Relaxed structures: Al0.1875Ga0.8125P/AlAs on GaAs0.25P0.75(001)

Each layer is strained to the substrate's lattice, and an alloy is one quasirandom cell.

Bulk Al0.1875Ga0.8125P, strained in its (001) plane (Al0.1875Ga0.8125P), relaxed in r2SCAN+rVV10:
{"group": "Pmm2", "cell": {"a": 7.763, "b": 7.763, "c": 10.797}, "sites": [["Al", "1a", 0, 0, 0.5622], ["Al", "1b", 0, 0.5, 0.0625], ["Al", "1b", 0, 0.5, 0.5622], ["Ga", "1a", 0, 0, 0.0624], ["Ga", "1c", 0.5, 0, 0.0625], ["Ga", "1c", 0.5, 0, 0.5627], ["Ga", "1d", 0.5, 0.5, 0.0626], ["Ga", "1d", 0.5, 0.5, 0.5627], ["Ga", "4i", 0.2505, 0.2499, 0.3124], ["Ga", "4i", 0.2506, 0.2497, 0.8127], ["P", "2e", 0.2502, 0, 0.6874], ["P", "2e", 0.2502, 0, 0.1873], ["P", "2f", 0.2501, 0.5, 0.6876], ["P", "2f", 0.2503, 0.5, 0.1874], ["P", "2g", 0, 0.2499, 0.9375], ["P", "2g", 0, 0.25, 0.4374], ["P", "2h", 0.5, 0.2498, 0.4377], ["P", "2h", 0.5, 0.25, 0.9379]]}

Bulk AlAs, strained in its (001) plane (AlAs), relaxed in r2SCAN+rVV10:
{"group": "I-4m2", "cell": {"a": 3.881, "c": 5.836}, "sites": [["Al", "2d", 0, 0.5, 0.75], ["As", "2b", 0, 0, 0.5]]}

A superlattice of the two layers (28 Al, 24 As, 20 Ga and 24 P atoms), relaxed in r2SCAN:
96
Lattice="7.7626 0 0 0 7.7626 0 0 0 33.7071" pbc="T T T"
Al 0 0 0.667
Ga 3.881 0 0.665
Ga 0 3.881 0.664
Ga 3.881 3.881 0.664
P 1.943 0 2.016
P 5.82 0 2.016
P 1.942 3.881 2.015
P 5.82 3.881 2.015
Ga 1.945 1.941 3.369
Ga 5.818 1.941 3.369
Ga 1.945 5.821 3.369
Ga 5.818 5.821 3.369
P 0 1.941 4.72
P 3.881 1.942 4.724
P 0 5.822 4.72
P 3.881 5.821 4.724
Al 0 0 6.069
Ga 3.881 0 6.075
Al 0 3.881 6.069
Ga 3.881 3.881 6.075
P 1.94 0 7.423
P 5.822 0 7.423
P 1.941 3.881 7.422
P 5.822 3.881 7.422
Ga 1.945 1.942 8.776
Ga 5.818 1.942 8.776
Ga 1.945 5.82 8.776
Ga 5.818 5.82 8.776
P 0 1.941 10.125
P 3.881 1.941 10.13
P 0 5.822 10.125
P 3.881 5.822 10.13
Al 0 0 11.475
Ga 3.881 0 11.48
Ga 0 3.881 11.475
Ga 3.881 3.881 11.478
P 1.94 0 12.826
P 5.823 0 12.826
P 1.94 3.881 12.827
P 5.822 3.881 12.827
Ga 1.943 1.941 14.178
Ga 5.82 1.941 14.178
Ga 1.943 5.821 14.178
Ga 5.82 5.821 14.178
P 0 1.941 15.535
P 3.881 1.942 15.538
P 0 5.822 15.535
P 3.881 5.821 15.538
Al 0 0 16.888
Al 3.881 0 16.89
Al 0 3.881 16.889
Al 3.881 3.881 16.891
As 1.94 0 18.344
As 5.822 0 18.344
As 1.94 3.881 18.345
As 5.823 3.881 18.345
Al 1.94 1.941 19.8
Al 5.822 1.941 19.8
Al 1.94 5.822 19.8
Al 5.822 5.822 19.8
As 0 1.941 21.258
As 3.881 1.941 21.258
As 0 5.822 21.258
As 3.881 5.822 21.258
Al 0 0 22.716
Al 3.881 0 22.716
Al 0 3.881 22.716
Al 3.881 3.881 22.716
As 1.941 0 24.174
As 5.822 0 24.174
As 1.941 3.881 24.174
As 5.822 3.881 24.174
Al 1.941 1.94 25.632
Al 5.822 1.94 25.632
Al 1.941 5.822 25.632
Al 5.822 5.822 25.632
As 0 1.941 27.09
As 3.881 1.94 27.09
As 0 5.822 27.09
As 3.881 5.822 27.09
Al 0 0 28.548
Al 3.881 0 28.549
Al 0 3.881 28.548
Al 3.881 3.881 28.547
As 1.94 0 30.007
As 5.822 0 30.007
As 1.941 3.881 30.005
As 5.821 3.881 30.005
Al 1.939 1.942 31.464
Al 5.823 1.942 31.464
Al 1.939 5.82 31.464
Al 5.823 5.82 31.464
As 0 1.937 32.918
As 3.881 1.941 32.916
As 0 5.826 32.918
As 3.881 5.822 32.916
